Relaxed surfaces of La2Si2O7 (C2/m)

Miller indices refer to the conventional cell with roughly a = 7.2 Å, b = 9.4 Å, c = 4.8 Å, beta = 100.9°. A slab's termination, or an adsorbate's site, needn't be the most stable one. Unless it was free, the lattice is the bulk crystal's, which may come from another functional.

A (110) slab (4 La, 14 O and 4 Si atoms), relaxed in r2SCAN with the first 10 atoms held:
22
Lattice="4.7723 0 0 0.6792 5.938 0 0 0 25.6389" pbc="T T F"
O 1.482 3.857 10.497
Si 2.394 5.029 11.175
La 4.772 2.295 11.694
O 3.595 4.373 12.047
O 0.803 0.067 12.113
O 3.29 1.577 13.526
O 1.177 3.209 13.592
La 4.772 5.287 13.945
Si 2.378 2.553 14.464
O 3.29 3.725 15.142
O 2.377 1.712 7.823
O 4.529 5.336 8.018
La 0.853 3.336 8.272
Si 3.232 0.696 8.76
O 4.376 1.718 9.409
O 2.336 0.118 10.035
O 1.757 1.526 15.604
O 5.168 5.864 16.23
Si 0.861 0.949 16.879
La 3.92 4.246 17.367
O 5.015 2.246 17.621
O 2.395 5.87 17.816

A (100) slab (6 La, 21 O and 6 Si atoms), relaxed in r2SCAN:
33
Lattice="4.7723 0 0 0 9.4892 0 0 0 26.898" pbc="T T F"
O 1.804 1.437 8.719
O 1.804 8.052 8.719
Si 2.329 0 9.247
O 3.964 0 9.263
La 4.711 2.302 9.764
La 4.711 7.188 9.764
O 3.362 4.745 9.928
O 1.881 0 10.878
Si 2.395 4.745 11.254
O 1.395 3.419 11.353
O 1.395 6.07 11.353
O 3.966 1.366 11.841
O 3.966 8.123 11.841
Si 3.087 0 11.983
O 3.461 4.745 12.533
O 2.386 0 13.449
La 0 2.948 13.449
La 0 6.541 13.449
O 1.311 4.745 14.365
Si 1.685 0 14.915
O 0.806 1.366 15.057
O 0.806 8.123 15.057
O 3.377 3.419 15.545
O 3.377 6.07 15.545
Si 2.377 4.745 15.644
O 2.891 0 16.02
O 1.41 4.745 16.97
La 0.062 2.302 17.134
La 0.062 7.188 17.134
O 0.809 0 17.635
Si 2.443 0 17.651
O 2.968 1.437 18.179
O 2.968 8.052 18.179
